Relaxed structures from a DFT study of RhCl(CO)2 adsorbed on Al/Rh-terminated RhAl(110) precovered with 11.9 H per nm²

They can include metastable forms and reference structures, such as a clean host or a free molecule. Learned potentials proposed many of the starting structures, and made any amorphous part.

A slab (Al32H12Rh32), relaxed in rev-vdW-DF2 with the first 32 atoms held:
76
Lattice="10.3569 0 0 -3.4523 9.7646 0 0 0 22.5" pbc="T T F"
Rh 0.863 1.221 6
Al 3.452 1.221 6
Rh 6.042 1.221 6
Al 8.631 1.221 6
Al 0 3.662 6
Rh 2.589 3.662 6
Al 5.178 3.662 6
Rh 7.768 3.662 6
Rh -0.863 6.103 6
Al 1.726 6.103 6
Rh 4.315 6.103 6
Al 6.905 6.103 6
Al -1.726 8.544 6
Rh 0.863 8.544 6
Al 3.452 8.544 6
Rh 6.042 8.544 6
Al 0 0 8.114
Rh 2.589 0 8.114
Al 5.178 0 8.114
Rh 7.768 0 8.114
Rh -0.863 2.441 8.114
Al 1.726 2.441 8.114
Rh 4.315 2.441 8.114
Al 6.905 2.441 8.114
Al -1.726 4.882 8.114
Rh 0.863 4.882 8.114
Al 3.452 4.882 8.114
Rh 6.042 4.882 8.114
Rh -2.589 7.324 8.114
Al 0 7.324 8.114
Rh 2.589 7.324 8.114
Al 5.179 7.324 8.114
Al 3.446 1.219 10.234
Rh 6.042 1.221 10.221
Al 8.637 1.223 10.234
Al 5.167 3.643 10.22
Rh 7.793 3.64 10.213
Al 0.01 3.673 10.225
Rh 2.566 3.683 10.214
Rh -0.863 6.103 10.239
Al 1.742 6.127 10.214
Rh 4.315 6.103 10.195
Al 6.889 6.079 10.214
Al -1.736 8.533 10.225
Rh 6.065 8.523 10.214
Rh 0.837 8.566 10.213
Al 3.464 8.563 10.22
Rh 0.863 1.221 10.26
Rh 7.795 0.078 12.285
Rh 4.288 2.363 12.285
Rh -0.835 2.521 12.347
Rh 5.953 4.822 12.255
Al 8.6 4.877 12.338
Rh 0.922 4.955 12.324
Al 0.031 7.329 12.338
Rh 7.708 7.25 12.325
Rh 2.677 7.384 12.255
Rh -0.892 9.685 12.347
Al 6.878 2.449 12.43
Al 1.76 2.453 12.381
Al 3.478 4.894 12.389
Al 5.153 7.312 12.388
Al 1.754 9.757 12.429
Al 6.87 9.753 12.381
H 1.564 0.335 13.584
H 0.16 2.105 13.585
H 3.35 2.615 13.63
H 8.736 3.241 13.591
H 6.376 3.974 13.626
H 1.862 4.487 13.577
H 0.228 5.776 13.567
H -1.955 6.429 13.566
H 6.767 7.718 13.577
H 2.254 8.23 13.627
H -0.107 8.963 13.591
H 5.279 9.589 13.631

A slab (Al32H12Rh32), relaxed in rev-vdW-DF2 with the first 32 atoms held:
76
Lattice="10.3569 0 0 -3.4523 9.7646 0 0 0 22.5" pbc="T T F"
Rh 0.863 1.221 6
Al 3.452 1.221 6
Rh 6.042 1.221 6
Al 8.631 1.221 6
Al 0 3.662 6
Rh 2.589 3.662 6
Al 5.178 3.662 6
Rh 7.768 3.662 6
Rh -0.863 6.103 6
Al 1.726 6.103 6
Rh 4.315 6.103 6
Al 6.905 6.103 6
Al -1.726 8.544 6
Rh 0.863 8.544 6
Al 3.452 8.544 6
Rh 6.042 8.544 6
Al 0 0 8.114
Rh 2.589 0 8.114
Al 5.178 0 8.114
Rh 7.768 0 8.114
Rh -0.863 2.441 8.114
Al 1.726 2.441 8.114
Rh 4.315 2.441 8.114
Al 6.905 2.441 8.114
Al -1.726 4.882 8.114
Rh 0.863 4.882 8.114
Al 3.452 4.882 8.114
Rh 6.042 4.882 8.114
Rh -2.589 7.324 8.114
Al 0 7.324 8.114
Rh 2.589 7.324 8.114
Al 5.179 7.324 8.114
Rh 0.896 1.199 10.206
Al 3.456 1.229 10.247
Rh 6.062 1.21 10.225
Al 8.65 1.23 10.212
Al 0.014 3.669 10.216
Rh 2.59 3.673 10.248
Al 5.175 3.651 10.225
Rh 7.78 3.654 10.186
Rh -0.87 6.1 10.243
Al 1.722 6.13 10.22
Rh 4.292 6.115 10.192
Al 6.878 6.07 10.224
Al -1.744 8.527 10.23
Rh 6.035 8.536 10.24
Rh 0.82 8.577 10.214
Al 3.449 8.559 10.215
Al -0.008 0.022 12.339
Rh 7.814 0.062 12.329
Rh 4.278 2.404 12.347
Rh -0.843 2.523 12.251
Rh 5.99 4.78 12.265
Rh 0.897 4.942 12.345
Rh 7.695 7.234 12.325
Al 0.012 7.334 12.347
Rh 2.642 7.391 12.257
Al 5.182 0.001 12.391
Al 1.698 2.44 12.393
Al 6.938 2.46 12.36
Al 8.594 4.842 12.392
Al 3.436 4.955 12.376
Al 5.136 7.282 12.388
Rh -0.924 9.72 12.354
H 4.722 3.932 13.337
H 1.598 0.445 13.607
H 7.057 0.785 13.58
H 4.777 1.502 13.639
H 0.002 2.236 13.64
H 1.803 4.373 13.585
H 0.21 5.728 13.601
H -1.939 6.467 13.577
H 6.703 7.598 13.576
H 2.121 8.131 13.643
H -0.185 8.911 13.583
H 5.341 9.421 13.576

A slab (Al32H12Rh32), relaxed in rev-vdW-DF2 with the first 32 atoms held:
76
Lattice="10.3569 0 0 -3.4523 9.7646 0 0 0 22.5" pbc="T T F"
Rh 0.863 1.221 6
Al 3.452 1.221 6
Rh 6.042 1.221 6
Al 8.631 1.221 6
Al 0 3.662 6
Rh 2.589 3.662 6
Al 5.178 3.662 6
Rh 7.768 3.662 6
Rh -0.863 6.103 6
Al 1.726 6.103 6
Rh 4.315 6.103 6
Al 6.905 6.103 6
Al -1.726 8.544 6
Rh 0.863 8.544 6
Al 3.452 8.544 6
Rh 6.042 8.544 6
Al 0 0 8.114
Rh 2.589 0 8.114
Al 5.178 0 8.114
Rh 7.768 0 8.114
Rh -0.863 2.441 8.114
Al 1.726 2.441 8.114
Rh 4.315 2.441 8.114
Al 6.905 2.441 8.114
Al -1.726 4.882 8.114
Rh 0.863 4.882 8.114
Al 3.452 4.882 8.114
Rh 6.042 4.882 8.114
Rh -2.589 7.324 8.114
Al 0 7.324 8.114
Rh 2.589 7.324 8.114
Al 5.179 7.324 8.114
Rh 0.865 1.223 10.248
Al 3.454 1.224 10.229
Rh 6.017 1.234 10.216
Al 8.63 1.207 10.223
Rh 7.808 3.636 10.218
Al 0.009 3.668 10.232
Rh 2.599 3.667 10.249
Al 5.198 3.663 10.226
Rh -0.857 6.093 10.184
Al 1.724 6.109 10.226
Rh 4.31 6.101 10.221
Al 6.907 6.1 10.213
Al -1.736 8.543 10.213
Al 3.451 8.534 10.228
Rh 6.038 8.537 10.203
Rh 0.847 8.555 10.219
Rh 9.497 2.429 12.343
Rh 0.843 4.898 12.332
Rh 6.064 4.916 12.266
Al -0.043 7.324 12.313
Rh 2.611 7.311 12.341
Rh 7.744 7.336 12.26
Rh 4.346 9.729 12.268
Rh -0.854 9.755 12.333
Al 1.729 2.446 12.379
Rh 4.339 2.438 12.358
Al 6.915 2.432 12.367
Al -1.741 4.922 12.411
Al 3.537 4.867 12.365
Al 1.772 9.732 12.391
Al 6.892 9.726 12.396
Al 5.192 7.315 12.467
H 2.155 5.759 13.293
H 1.78 0.594 13.602
H -0.001 1.925 13.624
H 5.219 1.882 13.615
H 8.54 2.908 13.581
H 3.472 3.072 13.597
H -0.093 5.202 13.65
H -0.064 9.062 13.579
H 7.101 0.478 13.661
H 6.857 4.56 13.66
H -1.945 6.815 13.664
H 2.075 8.115 13.669

A slab (Al32H12Rh32), relaxed in rev-vdW-DF2 with the first 32 atoms held:
76
Lattice="10.3569 0 0 -3.4523 9.7646 0 0 0 22.5" pbc="T T F"
Rh 0.863 1.221 6
Al 3.452 1.221 6
Rh 6.042 1.221 6
Al 8.631 1.221 6
Al 0 3.662 6
Rh 2.589 3.662 6
Al 5.178 3.662 6
Rh 7.768 3.662 6
Rh -0.863 6.103 6
Al 1.726 6.103 6
Rh 4.315 6.103 6
Al 6.905 6.103 6
Al -1.726 8.544 6
Rh 0.863 8.544 6
Al 3.452 8.544 6
Rh 6.042 8.544 6
Al 0 0 8.114
Rh 2.589 0 8.114
Al 5.178 0 8.114
Rh 7.768 0 8.114
Rh -0.863 2.441 8.114
Al 1.726 2.441 8.114
Rh 4.315 2.441 8.114
Al 6.905 2.441 8.114
Al -1.726 4.882 8.114
Rh 0.863 4.882 8.114
Al 3.452 4.882 8.114
Rh 6.042 4.882 8.114
Rh -2.589 7.324 8.114
Al 0 7.324 8.114
Rh 2.589 7.324 8.114
Al 5.179 7.324 8.114
Rh 0.866 1.222 10.242
Al 3.463 1.236 10.22
Rh 6.064 1.204 10.181
Al 8.636 1.216 10.217
Al 5.168 3.646 10.22
Al -0.005 3.668 10.218
Rh 2.566 3.678 10.182
Rh 7.765 3.66 10.242
Rh -0.897 6.127 10.206
Al 1.72 6.106 10.217
Rh 4.315 6.099 10.242
Al 6.898 6.094 10.238
Rh 0.864 8.547 10.242
Al 3.459 8.542 10.217
Rh 6.075 8.52 10.205
Al -1.72 8.553 10.238
Rh 4.316 2.441 12.218
Rh 2.615 0.035 12.337
Rh 7.746 0.019 12.262
Rh -0.863 2.441 12.329
Rh 6.016 4.846 12.337
Rh 0.887 4.868 12.265
Rh 2.592 7.325 12.329
Al 5.204 0.038 12.391
Al 6.878 2.406 12.39
Al 1.752 2.478 12.391
Al 3.427 4.846 12.391
Al -1.701 4.887 12.363
Rh -2.589 7.324 12.354
Al 0.005 7.298 12.363
Al 5.175 7.35 12.361
Al 6.878 9.759 12.362
H 1.891 0.782 13.592
H -0.104 1.753 13.591
H 8.736 3.127 13.592
H 6.767 4.133 13.593
H 5.07 5.276 13.593
H -1.722 6.712 13.602
H 3.495 6.845 13.591
H 1.697 7.817 13.592
H 6.904 7.939 13.602
H 0.089 9.332 13.591
H 0.264 5.313 13.71
H 4.93 9.343 13.703

A slab (Al32C2ClH12O2Rh33), relaxed in rev-vdW-DF2 with the first 32 atoms held:
82
Lattice="10.3569 0 0 -3.4523 9.7646 0 0 0 22.5" pbc="T T F"
Rh 0.863 1.221 6
Al 3.452 1.221 6
Rh 6.042 1.221 6
Al 8.631 1.221 6
Al 0 3.662 6
Rh 2.589 3.662 6
Al 5.178 3.662 6
Rh 7.768 3.662 6
Rh -0.863 6.103 6
Al 1.726 6.103 6
Rh 4.315 6.103 6
Al 6.905 6.103 6
Al -1.726 8.544 6
Rh 0.863 8.544 6
Al 3.452 8.544 6
Rh 6.042 8.544 6
Al 0 0 8.114
Rh 2.589 0 8.114
Al 5.178 0 8.114
Rh 7.768 0 8.114
Rh -0.863 2.441 8.114
Al 1.726 2.441 8.114
Rh 4.315 2.441 8.114
Al 6.905 2.441 8.114
Al -1.726 4.882 8.114
Rh 0.863 4.882 8.114
Al 3.452 4.882 8.114
Rh 6.042 4.882 8.114
Rh -2.589 7.324 8.114
Al 0 7.324 8.114
Rh 2.589 7.324 8.114
Al 5.179 7.324 8.114
Rh 0.846 1.221 10.222
Al 3.45 1.223 10.205
Rh 6.005 1.239 10.195
Al 8.633 1.219 10.213
Al -0.016 3.644 10.245
Rh 2.58 3.659 10.239
Al 5.17 3.681 10.214
Rh 7.754 3.669 10.221
Rh -0.859 6.094 10.215
Al 1.729 6.099 10.219
Rh 4.316 6.114 10.242
Al 6.893 6.118 10.214
Rh 0.895 8.525 10.19
Al 3.466 8.539 10.225
Rh 6.051 8.536 10.247
Al -1.718 8.553 10.201
Rh 2.603 0.042 12.234
Rh 7.724 0.056 12.233
Al 6.873 2.448 12.311
Rh 4.321 2.466 12.332
Rh 0.842 4.87 12.328
Al 3.456 4.909 12.347
Rh 6.056 4.927 12.324
Rh -2.55 7.339 12.289
Rh 2.576 7.329 12.319
Al 0.001 7.356 12.338
Al 1.719 2.429 12.377
Rh 9.463 2.436 12.405
Al -1.724 4.883 12.353
Al -3.409 9.762 12.421
Al 1.707 9.758 12.369
Al 5.17 7.422 12.781
H 5.205 1.875 13.576
H 3.527 3.074 13.611
H 1.603 4.183 13.594
H 7.001 4.418 13.564
H 0.039 5.481 13.596
H 5.247 5.481 13.621
H 3.285 6.598 13.589
H -1.717 6.765 13.565
H 7.198 8.029 13.593
H 1.887 8.116 13.584
H -0.119 9.385 13.643
H 7.526 0.412 13.874
C 9.102 2.52 14.387
Rh 9.228 0.52 14.563
Cl 5.251 7.923 15.116
O 8.855 3.324 15.221
C 0.396 0.684 15.683
O 1.345 0.8 16.322

A slab (Al32C2ClH12O2Rh33), relaxed in rev-vdW-DF2 with the first 32 atoms held:
82
Lattice="10.3569 0 0 -3.4523 9.7646 0 0 0 22.5" pbc="T T F"
Rh 0.863 1.221 6
Al 3.452 1.221 6
Rh 6.042 1.221 6
Al 8.631 1.221 6
Al 0 3.662 6
Rh 2.589 3.662 6
Al 5.178 3.662 6
Rh 7.768 3.662 6
Rh -0.863 6.103 6
Al 1.726 6.103 6
Rh 4.315 6.103 6
Al 6.905 6.103 6
Al -1.726 8.544 6
Rh 0.863 8.544 6
Al 3.452 8.544 6
Rh 6.042 8.544 6
Al 0 0 8.114
Rh 2.589 0 8.114
Al 5.178 0 8.114
Rh 7.768 0 8.114
Rh -0.863 2.441 8.114
Al 1.726 2.441 8.114
Rh 4.315 2.441 8.114
Al 6.905 2.441 8.114
Al -1.726 4.882 8.114
Rh 0.863 4.882 8.114
Al 3.452 4.882 8.114
Rh 6.042 4.882 8.114
Rh -2.589 7.324 8.114
Al 0 7.324 8.114
Rh 2.589 7.324 8.114
Al 5.179 7.324 8.114
Rh 0.865 1.212 10.25
Al 3.455 1.223 10.21
Rh 6.017 1.234 10.191
Al 8.641 1.219 10.211
Rh 2.587 3.656 10.241
Al 5.178 3.676 10.211
Rh 7.762 3.667 10.221
Rh -0.849 6.088 10.222
Al 1.735 6.104 10.22
Rh 4.33 6.096 10.213
Al 6.894 6.114 10.215
Al -1.725 8.542 10.21
Al 3.465 8.533 10.211
Rh 6.055 8.535 10.236
Rh 0.834 8.56 10.192
Al -0.006 3.645 10.256
Rh 7.75 0.042 12.224
Rh 2.644 7.329 12.23
Rh 2.633 0.005 12.314
Rh 4.347 2.447 12.316
Al 6.887 2.439 12.312
Rh 6.054 4.915 12.328
Rh -2.554 7.313 12.29
Al 1.74 2.445 12.365
Rh 9.469 2.432 12.402
Al -1.714 4.873 12.36
Rh 0.876 4.871 12.35
Al 3.471 4.935 12.367
Al 0.056 7.321 12.354
Al -3.434 9.725 12.42
Al 1.767 9.712 12.367
Al 5.129 7.389 12.845
H 1.856 0.736 13.554
H 5.234 1.883 13.572
H 3.527 3.058 13.585
H 1.523 4.076 13.619
H 6.973 4.39 13.576
H 5.213 5.433 13.63
H 0.21 5.657 13.612
H -1.778 6.655 13.565
H 2.119 8.026 13.638
H 7.152 7.985 13.591
H -0.025 9.114 13.585
H 7.491 0.41 13.847
C 9.106 2.506 14.386
Rh 9.197 0.507 14.572
Cl 5.191 7.903 15.142
O 8.873 3.317 15.218
C 0.299 0.648 15.774
O 1.211 0.733 16.47

A slab (Al32C2ClH12O2Rh33), relaxed in rev-vdW-DF2 with the first 32 atoms held:
82
Lattice="10.3569 0 0 -3.4523 9.7646 0 0 0 22.5" pbc="T T F"
Rh 0.863 1.221 6
Al 3.452 1.221 6
Rh 6.042 1.221 6
Al 8.631 1.221 6
Al 0 3.662 6
Rh 2.589 3.662 6
Al 5.178 3.662 6
Rh 7.768 3.662 6
Rh -0.863 6.103 6
Al 1.726 6.103 6
Rh 4.315 6.103 6
Al 6.905 6.103 6
Al -1.726 8.544 6
Rh 0.863 8.544 6
Al 3.452 8.544 6
Rh 6.042 8.544 6
Al 0 0 8.114
Rh 2.589 0 8.114
Al 5.178 0 8.114
Rh 7.768 0 8.114
Rh -0.863 2.441 8.114
Al 1.726 2.441 8.114
Rh 4.315 2.441 8.114
Al 6.905 2.441 8.114
Al -1.726 4.882 8.114
Rh 0.863 4.882 8.114
Al 3.452 4.882 8.114
Rh 6.042 4.882 8.114
Rh -2.589 7.324 8.114
Al 0 7.324 8.114
Rh 2.589 7.324 8.114
Al 5.179 7.324 8.114
Rh 0.859 1.217 10.241
Al 3.452 1.226 10.21
Rh 6.014 1.238 10.189
Al 8.636 1.218 10.208
Al -0.016 3.642 10.248
Rh 2.58 3.663 10.243
Al 5.175 3.681 10.209
Rh 7.758 3.677 10.224
Rh -0.825 6.072 10.192
Al 1.728 6.102 10.229
Rh 4.315 6.111 10.237
Al 6.898 6.121 10.206
Al -1.727 8.542 10.203
Rh 0.859 8.541 10.23
Al 3.462 8.534 10.222
Rh 6.039 8.542 10.216
Rh 7.731 0.044 12.233
Rh -2.598 7.347 12.21
Rh 2.605 0.029 12.312
Al 6.883 2.449 12.308
Rh 4.341 2.463 12.323
Rh 0.829 4.87 12.344
Al 3.464 4.914 12.35
Rh 6.056 4.929 12.317
Rh 2.588 7.326 12.325
Rh 9.447 2.428 12.392
Al 1.716 2.456 12.356
Al -1.736 4.919 12.362
Al -0.048 7.319 12.369
Al -3.435 9.722 12.413
Al 1.746 9.761 12.355
Al 5.211 7.427 12.803
H 1.887 0.795 13.557
H 5.212 1.871 13.577
H 3.562 3.143 13.585
H 1.513 4.069 13.602
H 7.026 4.483 13.564
H 5.229 5.441 13.615
H 0.04 5.531 13.606
H 3.277 6.583 13.599
H -1.861 6.88 13.611
H 1.943 8.149 13.588
H -0.116 9.081 13.584
H 7.532 0.358 13.876
C 9.074 2.49 14.378
Rh 9.243 0.497 14.56
Cl 5.395 7.877 15.095
O 8.821 3.303 15.201
C 0.356 0.69 15.742
O 1.271 0.813 16.428

A slab (Al32C2ClH12O2Rh33), relaxed in rev-vdW-DF2 with the first 32 atoms held:
82
Lattice="10.3569 0 0 -3.4523 9.7646 0 0 0 22.5" pbc="T T F"
Rh 0.863 1.221 6
Al 3.452 1.221 6
Rh 6.042 1.221 6
Al 8.631 1.221 6
Al 0 3.662 6
Rh 2.589 3.662 6
Al 5.178 3.662 6
Rh 7.768 3.662 6
Rh -0.863 6.103 6
Al 1.726 6.103 6
Rh 4.315 6.103 6
Al 6.905 6.103 6
Al -1.726 8.544 6
Rh 0.863 8.544 6
Al 3.452 8.544 6
Rh 6.042 8.544 6
Al 0 0 8.114
Rh 2.589 0 8.114
Al 5.178 0 8.114
Rh 7.768 0 8.114
Rh -0.863 2.441 8.114
Al 1.726 2.441 8.114
Rh 4.315 2.441 8.114
Al 6.905 2.441 8.114
Al -1.726 4.882 8.114
Rh 0.863 4.882 8.114
Al 3.452 4.882 8.114
Rh 6.042 4.882 8.114
Rh -2.589 7.324 8.114
Al 0 7.324 8.114
Rh 2.589 7.324 8.114
Al 5.179 7.324 8.114
Rh 0.869 1.209 10.189
Al 3.432 1.233 10.225
Rh 6.037 1.218 10.237
Al 8.644 1.228 10.23
Al 0.016 3.648 10.225
Rh 2.606 3.654 10.202
Al 5.181 3.665 10.223
Rh 7.764 3.677 10.225
Rh -0.871 6.096 10.207
Al 1.716 6.088 10.226
Rh 4.321 6.107 10.241
Al 6.918 6.107 10.228
Al -1.726 8.547 10.203
Rh 0.89 8.524 10.202
Al 3.449 8.543 10.232
Rh 6.009 8.561 10.206
Rh 2.568 0.031 12.24
Rh -2.537 7.345 12.245
Rh 7.776 0 12.336
Rh -0.795 2.421 12.274
Al 6.942 2.44 12.336
Rh 4.293 2.461 12.325
Rh 0.87 4.823 12.271
Al 3.413 4.872 12.344
Rh 6.071 4.889 12.33
Rh 2.56 7.31 12.331
Al -0.019 7.331 12.368
Al 5.214 7.33 12.366
Al -3.425 9.756 12.394
Al 1.679 9.764 12.379
Al -1.698 4.917 12.591
Al 1.699 2.37 13.004
H 7.073 0.784 13.591
H 4.998 1.691 13.585
H 3.656 3.253 13.598
H 6.819 4.176 13.585
H 5.397 5.697 13.586
H 3.301 6.567 13.584
H 1.701 7.887 13.594
H 7.261 7.995 13.649
H 5.104 9.07 13.595
H -0.185 9.331 13.647
H 1.037 4.677 13.946
H -0.851 2.415 13.971
Rh -0.494 4.032 14.693
Cl 1.658 2.332 15.263
C -0.286 5.665 15.611
C 8.398 3.432 15.716
O -0.205 6.671 16.162
O 7.482 3.102 16.327

A slab (Al32C2ClH12O2Rh33), relaxed in rev-vdW-DF2 with the first 32 atoms held:
82
Lattice="10.3569 0 0 -3.4523 9.7646 0 0 0 27.5" pbc="T T F"
Rh 0.863 1.221 6
Al 3.452 1.221 6
Rh 6.042 1.221 6
Al 8.631 1.221 6
Al 0 3.662 6
Rh 2.589 3.662 6
Al 5.178 3.662 6
Rh 7.768 3.662 6
Rh -0.863 6.103 6
Al 1.726 6.103 6
Rh 4.315 6.103 6
Al 6.905 6.103 6
Al -1.726 8.544 6
Rh 0.863 8.544 6
Al 3.452 8.544 6
Rh 6.042 8.544 6
Al 0 0 8.114
Rh 2.589 0 8.114
Al 5.178 0 8.114
Rh 7.768 0 8.114
Rh -0.863 2.441 8.114
Al 1.726 2.441 8.114
Rh 4.315 2.441 8.114
Al 6.905 2.441 8.114
Al -1.726 4.882 8.114
Rh 0.863 4.882 8.114
Al 3.452 4.882 8.114
Rh 6.042 4.882 8.114
Rh -2.589 7.324 8.114
Al 0 7.324 8.114
Rh 2.589 7.324 8.114
Al 5.179 7.324 8.114
Rh 0.861 1.221 10.245
Al 3.461 1.228 10.222
Rh 6.041 1.219 10.206
Al 8.624 1.213 10.226
Rh 7.792 3.643 10.213
Al -0.001 3.662 10.228
Rh 2.567 3.68 10.21
Al 5.18 3.664 10.22
Al 1.729 6.109 10.225
Rh 4.314 6.101 10.205
Al 6.899 6.098 10.224
Al -1.724 8.545 10.226
Al 3.451 8.543 10.219
Rh 6.063 8.527 10.21
Rh 0.838 8.56 10.215
Rh -0.862 6.104 10.25
Rh 2.617 0.006 12.329
Rh 7.73 0.002 12.27
Rh 4.356 2.443 12.268
Rh 9.472 2.44 12.34
Rh 0.884 4.878 12.333
Rh 6.014 4.901 12.269
Rh 2.618 7.315 12.266
Rh 7.753 7.34 12.328
Al 1.761 2.443 12.36
Al 6.876 2.452 12.421
Al 3.481 4.87 12.434
Al 8.596 4.885 12.374
Al 0.036 7.326 12.42
Al 5.147 7.332 12.424
Al 1.755 9.753 12.429
Al 6.867 9.763 12.369
H 1.836 0.69 13.587
H -0.104 1.752 13.595
H 8.642 3.063 13.598
H 1.736 4.306 13.601
H 0.07 5.51 13.591
H -1.817 6.654 13.577
H 6.981 8.046 13.585
H 0.002 9.185 13.595
H 3.764 3.031 13.681
H 6.674 4.391 13.68
H 1.983 7.858 13.674
H 4.891 9.2 13.682
Cl -0.063 7.243 15.862
O 5.97 6.723 16.157
C 6.963 7.203 16.496
Rh -1.852 7.968 17.05
C -2.855 8.877 18.313
O 6.875 9.446 19.095

A slab (Al32C2ClH12O2Rh33), relaxed in rev-vdW-DF2 with the first 32 atoms held:
82
Lattice="10.3569 0 0 -3.4523 9.7646 0 0 0 27.5" pbc="T T F"
Rh 0.863 1.221 6
Al 3.452 1.221 6
Rh 6.042 1.221 6
Al 8.631 1.221 6
Al 0 3.662 6
Rh 2.589 3.662 6
Al 5.178 3.662 6
Rh 7.768 3.662 6
Rh -0.863 6.103 6
Al 1.726 6.103 6
Rh 4.315 6.103 6
Al 6.905 6.103 6
Al -1.726 8.544 6
Rh 0.863 8.544 6
Al 3.452 8.544 6
Rh 6.042 8.544 6
Al 0 0 8.114
Rh 2.589 0 8.114
Al 5.178 0 8.114
Rh 7.768 0 8.114
Rh -0.863 2.441 8.114
Al 1.726 2.441 8.114
Rh 4.315 2.441 8.114
Al 6.905 2.441 8.114
Al -1.726 4.882 8.114
Rh 0.863 4.882 8.114
Al 3.452 4.882 8.114
Rh 6.042 4.882 8.114
Rh -2.589 7.324 8.114
Al 0 7.324 8.114
Rh 2.589 7.324 8.114
Al 5.179 7.324 8.114
Al 3.448 1.218 10.231
Rh 6.042 1.221 10.216
Al 8.638 1.223 10.231
Al 5.169 3.645 10.222
Rh 7.793 3.641 10.213
Al 0.01 3.671 10.227
Rh 2.567 3.682 10.215
Rh -0.863 6.102 10.239
Al 1.74 6.123 10.216
Rh 4.316 6.104 10.198
Al 6.889 6.082 10.217
Al -1.737 8.533 10.226
Rh 6.065 8.525 10.216
Rh 0.839 8.564 10.211
Al 3.462 8.559 10.217
Rh 0.862 1.219 10.259
Rh 7.785 0.067 12.273
Rh 4.293 2.365 12.282
Rh -0.842 2.506 12.345
Rh 5.957 4.827 12.258
Rh 0.917 4.944 12.327
Al 8.6 4.877 12.346
Al 0.032 7.327 12.347
Rh 7.711 7.26 12.325
Rh 2.67 7.375 12.256
Rh -0.885 9.691 12.338
Al 1.759 2.448 12.384
Al 6.879 2.45 12.434
Al 3.477 4.89 12.397
Al 5.154 7.319 12.402
Al 1.755 9.753 12.428
Al 6.869 9.756 12.42
H 1.622 0.381 13.589
H 0.113 2.045 13.592
H 3.374 2.638 13.632
H 8.722 3.196 13.598
H 6.396 4.004 13.635
H 1.84 4.457 13.582
H 0.215 5.745 13.575
H -1.946 6.457 13.573
H 6.793 7.747 13.585
H 2.208 8.179 13.635
H -0.129 8.96 13.593
H 5.193 9.521 13.64
Cl -3.444 9.743 15.999
O 2.297 3.575 16.289
C 2.036 2.523 16.685
Rh 1.628 0.876 17.294
C 2.921 1.108 18.604
O 3.725 1.265 19.415

A slab (Al32H12Rh32), relaxed in rev-vdW-DF2 with the first 32 atoms held:
76
Lattice="10.3569 0 0 -3.4523 9.7646 0 0 0 22.5" pbc="T T F"
Rh 0.863 1.221 6
Al 3.452 1.221 6
Rh 6.042 1.221 6
Al 8.631 1.221 6
Al 0 3.662 6
Rh 2.589 3.662 6
Al 5.178 3.662 6
Rh 7.768 3.662 6
Rh -0.863 6.103 6
Al 1.726 6.103 6
Rh 4.315 6.103 6
Al 6.905 6.103 6
Al -1.726 8.544 6
Rh 0.863 8.544 6
Al 3.452 8.544 6
Rh 6.042 8.544 6
Al 0 0 8.114
Rh 2.589 0 8.114
Al 5.178 0 8.114
Rh 7.768 0 8.114
Rh -0.863 2.441 8.114
Al 1.726 2.441 8.114
Rh 4.315 2.441 8.114
Al 6.905 2.441 8.114
Al -1.726 4.882 8.114
Rh 0.863 4.882 8.114
Al 3.452 4.882 8.114
Rh 6.042 4.882 8.114
Rh -2.589 7.324 8.114
Al 0 7.324 8.114
Rh 2.589 7.324 8.114
Al 5.179 7.324 8.114
Rh 0.893 1.196 10.21
Al 3.45 1.218 10.222
Rh 6.015 1.24 10.211
Al 8.636 1.233 10.214
Al -0.013 3.643 10.23
Rh 2.579 3.664 10.248
Al 5.169 3.667 10.22
Rh 7.729 3.687 10.211
Rh -0.833 6.079 10.201
Al 1.728 6.104 10.244
Rh 4.313 6.109 10.239
Al 6.903 6.109 10.213
Al -1.728 8.533 10.215
Rh 0.865 8.541 10.239
Rh 6.045 8.542 10.193
Al 3.464 8.562 10.238
Rh 9.487 2.442 12.215
Al 5.21 0.005 12.348
Rh 7.85 0.054 12.266
Rh 4.317 2.432 12.332
Rh 6.043 4.882 12.34
Rh 7.736 7.326 12.251
Rh -0.884 9.754 12.34
Al 1.691 2.435 12.369
Al 6.92 2.428 12.379
Rh 0.828 4.88 12.36
Al 3.451 4.899 12.365
Al 8.621 4.888 12.358
Al -0.041 7.311 12.365
Rh 2.607 7.349 12.353
Al 5.198 7.38 12.393
Al 6.894 9.763 12.404
H 1.731 0.608 13.599
H 7.606 1.091 13.594
H 5.138 1.754 13.577
H 3.507 3.072 13.593
H 1.433 4.005 13.611
H 6.928 4.278 13.58
H 5.25 5.468 13.627
H 0.038 5.554 13.614
H 3.347 6.64 13.617
H 1.984 8.208 13.602
H -0.136 9.044 13.601
H -1.954 6.801 13.654
